Relaxed structures: Fddd Ag2SeO4(011) on I-42d AgInSe2(110)

2 cells of Ag2SeO4(011) on 2 of AgInSe2(110), with [01-1] along [1-10]; the film is strained by +4.5% and −1.1% in the plane and −2.9% along its normal. The learned potential PET-MAD placed the film on the substrate, for up to three pairs of terminations. DFT then relaxed up to 6 Å on each side of the interface, with the rest of the substrate held and the rest of the film rigid, and the same atoms of each slab alone.

The interface (70 Ag, 22 In, 96 O and 68 Se atoms), relaxed in r2SCAN+rVV10:
256
Lattice="5.1362 6.9808 0 -9.4878 6.9808 0 0 0 60.48" pbc="T T F"
Se -4.614 6.185 7.031
Se 2.698 6.185 7.031
Se 0.02 2.693 7.579
Se -2.156 9.674 7.579
Ag -4.986 3.939 8.204
Ag 2.326 3.939 8.204
In -2.646 7.216 8.161
In 4.666 7.216 8.161
Ag -5.486 6.789 9.409
Ag 1.826 6.789 9.409
In -1.106 3.61 9.712
Se -8.168 6.192 9.704
Se -0.856 6.192 9.704
In -3.282 10.591 9.712
Se -5.657 9.51 9.786
Se 1.655 9.51 9.786
Se 0.095 2.654 11.834
Se -4.672 6.073 11.849
Se 2.64 6.073 11.849
Se -2.081 9.635 11.834
Ag -2.193 6.985 11.859
Ag 5.119 6.985 11.859
In -6.928 10.443 11.856
In 0.384 10.443 11.856
Ag -1.088 3.49 14.02
Se -8.288 6.127 14.043
Se -0.976 6.127 14.043
In -5.832 6.981 14.02
In 1.48 6.981 14.02
Se -5.747 9.58 13.997
Se 1.565 9.58 13.997
Ag -3.264 10.471 14.02
In 0 0 16.186
Se 0.084 2.599 16.209
Ag -4.744 3.49 16.186
Ag 2.568 3.49 16.186
Se -4.632 6.127 16.163
Se 2.68 6.127 16.163
In -2.176 6.981 16.186
Se -2.091 9.58 16.209
Se -1.003 6.09 18.33
Se -3.179 13.07 18.33
Se -3.544 2.636 18.376
In -1.088 3.49 18.353
Ag -5.832 6.981 18.353
Ag 1.48 6.981 18.353
Se -5.72 9.617 18.376
In -3.264 10.471 18.353
Ag 0 0 20.52
Se 0.112 2.636 20.497
In -4.744 3.49 20.52
In 2.568 3.49 20.52
Se -4.659 6.09 20.543
Se 2.653 6.09 20.543
Ag -2.176 6.981 20.52
Se -2.064 9.617 20.497
Ag -1.088 3.49 22.686
Se -8.288 6.127 22.709
Se -0.976 6.127 22.709
In -5.832 6.981 22.686
In 1.48 6.981 22.686
Se -5.747 9.58 22.663
Se 1.565 9.58 22.663
Ag -3.264 10.471 22.686
Se -4.62 6.098 24.819
Se 2.71 6.082 24.805
Se 0.103 2.595 24.864
In -2.155 6.95 24.88
In -9.464 6.981 24.852
Se -2.114 9.556 24.85
Ag -6.874 10.399 24.927
Ag 0.362 10.43 24.859
Se -3.519 2.659 27.031
In -1.051 3.456 27.041
Se -8.217 6.122 26.99
Se -0.935 6.068 27.011
Ag 1.641 6.978 27.009
In -3.232 10.495 27.01
Ag -5.468 6.908 27.126
Se -5.672 9.585 27.132
Ag 4.271 6.532 28.278
Ag -2.718 6.529 28.848
Se -1.906 9.256 28.889
In 2.435 3.677 29.046
Se 0.112 2.462 29.143
In -4.762 3.618 29.105
Se -5.13 6.089 29.529
Se 2.05 6.17 29.484
Ag -0.582 4.482 30.539
O -3.432 2.857 30.585
O -5.874 10.2 30.845
Ag -2.78 10.453 30.828
O -1.037 6.626 30.978
Ag 4.007 6.963 30.992
O -8.396 7.136 31.236
Ag -4.835 8.085 31.34
Se -3.095 2.635 32.204
O 1.331 3.404 32.266
O -3.352 6.589 32.355
Se -1.776 7.092 32.385
O 2.362 8.014 32.401
Se -6.545 10.649 32.362
O -1.734 3.527 32.538
O -1.719 8.739 32.521
O -3.115 11.727 32.514
Se -7.855 6.369 32.585
O 3.281 5.242 32.717
O -6.236 6.608 32.76
O 0.819 10.104 33.19
O -5.744 9.667 33.417
O -1.009 6.449 33.713
Ag -0.007 2.222 33.815
Ag 1.407 6.502 33.871
O -8.616 6.947 33.94
Ag -4.497 5.393 33.955
Ag -3.282 9.932 33.988
Ag -1.766 4.483 34.831
Ag -0.438 8.893 34.812
Ag -5.135 12.5 34.943
Ag -6.448 8.067 34.997
O 0.701 4.562 35.053
O 3.627 7.845 35.065
O -4.055 8.044 35.058
O -1.129 11.278 35.068
O 1.323 2.229 36.211
O -3.421 5.72 36.211
O 1.22 7.672 36.22
O -3.523 11.162 36.22
Se 1.398 3.887 36.393
Se -3.346 7.377 36.393
Se 2.762 8.274 36.4
Se -1.982 11.764 36.4
O -2.295 2.95 36.578
O 2.939 4.489 36.572
O -7.039 6.441 36.578
O -1.804 7.979 36.572
Ag -4.039 4.061 37.829
O 0.588 4.32 37.778
Ag -0.222 6.621 37.822
Ag -8.783 7.551 37.829
O 3.417 7.615 37.776
O -4.156 7.81 37.778
Ag -4.966 10.111 37.822
O -1.327 11.105 37.776
Ag -1.11 3.042 38.9
O -1.916 5.342 38.949
Ag 2.708 5.606 38.89
Ag -5.854 6.532 38.9
O -6.66 8.833 38.949
O 0.384 9.034 38.95
Ag -2.036 9.097 38.89
O -4.36 12.525 38.95
O 0.967 6.715 40.142
O -3.777 10.205 40.142
O 0.472 1.687 40.151
O -4.271 5.177 40.151
Se -2.73 5.779 40.331
Se 1.042 8.373 40.324
Se -7.474 9.269 40.331
Se -3.701 11.863 40.324
O -2.552 1.993 40.503
O 2.094 3.946 40.509
O -7.296 5.484 40.503
O -2.65 7.436 40.509
O -2.075 5.12 41.707
O -6.819 8.61 41.707
O 0.232 8.806 41.709
O -4.511 12.296 41.709
Ag 0.349 5.056 41.76
Ag 4.167 7.616 41.752
Ag -4.394 8.546 41.76
Ag -0.577 11.106 41.752
Ag -2.784 3.111 42.821
Ag -7.527 6.601 42.821
Ag -1.465 7.528 42.831
Ag -6.209 11.018 42.831
O -0.364 3.049 42.88
O 2.472 6.338 42.88
O -5.108 6.539 42.88
O -2.272 9.828 42.88
O 0.219 0.73 44.073
O -4.525 4.22 44.073
O 0.117 6.172 44.082
O -4.627 9.663 44.082
Se 0.294 2.387 44.255
Se -4.449 5.878 44.255
Se 1.658 6.774 44.262
Se -3.086 10.264 44.262
O 1.836 2.989 44.434
O -2.908 6.479 44.434
O 1.738 8.431 44.44
O -3.006 11.922 44.44
O -0.516 2.82 45.64
O 2.314 6.115 45.638
O -5.259 6.31 45.64
O -2.43 9.605 45.638
Ag -1.325 5.121 45.683
Ag -6.069 8.611 45.683
Ag -0.006 9.542 45.691
Ag -4.75 13.032 45.691
O -3.02 3.843 46.811
Ag 1.605 4.106 46.752
O -7.764 7.333 46.811
O -0.72 7.534 46.811
Ag -3.139 7.597 46.752
Ag 2.923 8.523 46.762
O -5.464 11.025 46.811
Ag -1.821 12.013 46.762
O -0.137 5.215 48.004
O 4.505 7.168 48.013
O -4.88 8.706 48.004
O -0.239 10.658 48.013
Se -3.834 4.279 48.192
Se -0.061 6.873 48.186
Se -8.578 7.769 48.192
Se -4.805 10.363 48.186
O 0.99 2.446 48.371
O -3.754 5.936 48.371
O 1.48 7.474 48.365
O -3.263 10.965 48.365
O -3.127 3.616 49.539
O -7.871 7.106 49.539
O -0.913 7.33 49.534
O -5.656 10.82 49.534
Ag -0.713 3.657 49.685
Ag 3.154 6.17 49.669
Ag -5.457 7.147 49.685
Ag -1.59 9.661 49.669
O -1.271 1.588 50.716
O 1.363 5.033 50.727
O -6.015 5.078 50.716
Ag -2.642 6.171 50.691
O -3.381 8.523 50.727
Ag 1.397 8.586 50.673
Ag -7.386 9.661 50.691
Ag -3.347 12.076 50.673
O -0.979 4.927 52.039
O 4.46 6.301 52.031
O -5.723 8.418 52.039
O -0.284 9.791 52.031
Se -0.688 0.973 52.151
Se -5.432 4.463 52.151
Se 0.6 5.416 52.158
Se -4.144 8.906 52.158
O 0.878 1.509 52.372
O -3.865 5 52.372
O 0.642 7.072 52.362
O -4.102 10.562 52.362
Ag -2.609 3.293 52.892
Ag -7.353 6.784 52.892
Ag -1.358 7.763 52.9
Ag -6.102 11.253 52.9
O -1.633 1.45 53.409
O 1.338 4.667 53.422
O -6.377 4.941 53.409
O -3.406 8.157 53.422

The strained slab of Fddd Ag2SeO4(011) alone (48 Ag, 96 O and 24 Se atoms), relaxed in r2SCAN+rVV10:
168
Lattice="5.1362 6.9808 0 -9.4878 6.9808 0 0 0 35.84" pbc="T T F"
O -3.77 3.528 6.8
O -0.809 6.75 6.813
O -8.514 7.018 6.8
O -5.553 10.24 6.812
Ag 0.177 4.904 7.346
Ag 4.06 7.413 7.343
Ag -4.567 8.394 7.345
Ag -0.684 10.903 7.343
O 1.439 3.195 7.862
O -3.305 6.685 7.862
O 2.051 8.109 7.858
O -2.693 11.599 7.858
Se -3.039 2.78 8.066
Se -7.783 6.271 8.066
Se -1.74 7.214 8.083
Se -6.484 10.704 8.083
O -1.466 3.276 8.201
O 3.014 5.371 8.238
O -6.21 6.767 8.201
O -1.73 8.862 8.239
Ag 0.207 2.037 9.534
O -3.809 3.161 9.493
Ag -4.537 5.527 9.534
O -1.152 6.574 9.502
Ag 1.32 6.593 9.547
O -8.553 6.651 9.493
O -5.896 10.064 9.502
Ag -3.424 10.083 9.547
Ag -1.714 4.516 10.53
Ag -6.458 8.006 10.53
Ag -0.447 8.99 10.551
Ag -5.191 12.48 10.551
O 0.707 4.571 10.678
O 3.621 7.839 10.683
O -4.037 8.062 10.678
O -1.123 11.329 10.683
O 1.331 2.247 11.842
O -3.413 5.737 11.842
O 1.229 7.689 11.85
O -3.515 11.18 11.85
Se 1.407 3.904 12.023
Se -3.337 7.395 12.023
Se 2.77 8.291 12.03
Se -1.974 11.781 12.03
O -2.286 2.968 12.208
O 2.948 4.506 12.203
O -7.03 6.458 12.208
O -1.796 7.996 12.203
O 0.597 4.337 13.408
O 3.426 7.632 13.407
O -4.147 7.827 13.408
O -1.318 11.122 13.407
Ag -4.03 4.078 13.459
Ag -0.213 6.638 13.452
Ag -8.774 7.568 13.459
Ag -4.957 10.128 13.452
Ag -1.101 3.059 14.53
Ag 2.717 5.623 14.52
Ag -5.845 6.55 14.53
Ag -2.027 9.114 14.52
O -1.908 5.36 14.58
O -6.652 8.85 14.58
O 0.392 9.052 14.58
O -4.352 12.542 14.58
O 0.481 1.704 15.781
O -4.263 5.194 15.781
O 0.976 6.732 15.773
O -3.768 10.222 15.773
Se -2.721 5.796 15.961
Se 1.051 8.39 15.954
Se -7.465 9.286 15.961
Se -3.693 11.88 15.954
O -2.544 2.011 16.134
O 2.102 3.963 16.139
O -7.287 5.501 16.134
O -2.642 7.453 16.139
O -2.066 5.137 17.338
O -6.81 8.627 17.338
O 0.241 8.823 17.339
O -4.503 12.313 17.339
Ag 0.358 5.073 17.39
Ag 4.175 7.633 17.383
Ag -4.386 8.564 17.39
Ag -0.569 11.123 17.383
Ag -2.775 3.128 18.451
O -0.356 3.066 18.511
O 2.481 6.355 18.511
Ag -7.519 6.619 18.451
O -5.099 6.556 18.511
Ag -1.457 7.545 18.461
O -2.263 9.845 18.511
Ag -6.2 11.035 18.461
O 0.228 0.747 19.704
O -4.516 4.237 19.704
O 0.126 6.189 19.712
O -4.618 9.68 19.712
Se 0.303 2.404 19.885
Se -4.441 5.895 19.885
Se 1.667 6.791 19.892
Se -3.077 10.282 19.892
O 1.845 3.006 20.064
O -2.899 6.496 20.064
O 1.747 8.449 20.07
O -2.997 11.939 20.07
O -0.507 2.837 21.27
Ag -1.316 5.138 21.314
O 2.322 6.132 21.269
O -5.251 6.328 21.27
Ag -6.06 8.628 21.314
O -2.422 9.622 21.269
Ag 0.003 9.559 21.321
Ag -4.741 13.049 21.321
O -3.011 3.86 22.442
Ag 1.613 4.124 22.382
O -7.755 7.35 22.442
Ag -3.13 7.614 22.382
O -0.711 7.552 22.442
Ag 2.932 8.54 22.392
O -5.455 11.042 22.442
Ag -1.812 12.031 22.392
O -0.128 5.232 23.635
O 4.514 7.185 23.643
O -4.872 8.723 23.635
O -0.23 10.675 23.643
Se -3.825 4.296 23.823
Se -0.052 6.89 23.816
Se -8.569 7.787 23.823
Se -4.796 10.38 23.816
O 0.999 2.463 24.001
O -3.745 5.954 24.001
O 1.489 7.492 23.995
O -3.255 10.982 23.995
O -3.118 3.633 25.169
O -7.862 7.123 25.169
O -0.904 7.347 25.164
O -5.648 10.837 25.164
Ag -0.704 3.674 25.315
Ag 3.163 6.187 25.299
Ag -5.448 7.164 25.315
Ag -1.581 9.678 25.299
O -1.262 1.605 26.347
O -6.006 5.095 26.347
Ag -2.633 6.188 26.322
Ag 1.405 8.603 26.303
Ag -7.377 9.678 26.322
Ag -3.339 12.094 26.303
O 1.372 5.05 26.357
O -3.372 8.54 26.357
O -0.97 4.944 27.67
O 4.468 6.318 27.662
O -5.714 8.435 27.67
O -0.276 9.808 27.662
Se -0.679 0.99 27.781
Se -5.423 4.48 27.781
Se 0.608 5.433 27.788
Se -4.135 8.924 27.788
O 0.887 1.527 28.002
O -3.857 5.017 28.002
O 0.651 7.089 27.992
O -4.093 10.58 27.992
Ag -2.6 3.311 28.522
Ag -7.344 6.801 28.522
Ag -1.349 7.78 28.53
Ag -6.093 11.27 28.53
O -1.624 1.468 29.04
O -6.368 4.958 29.04
O 1.347 4.684 29.053
O -3.397 8.174 29.053
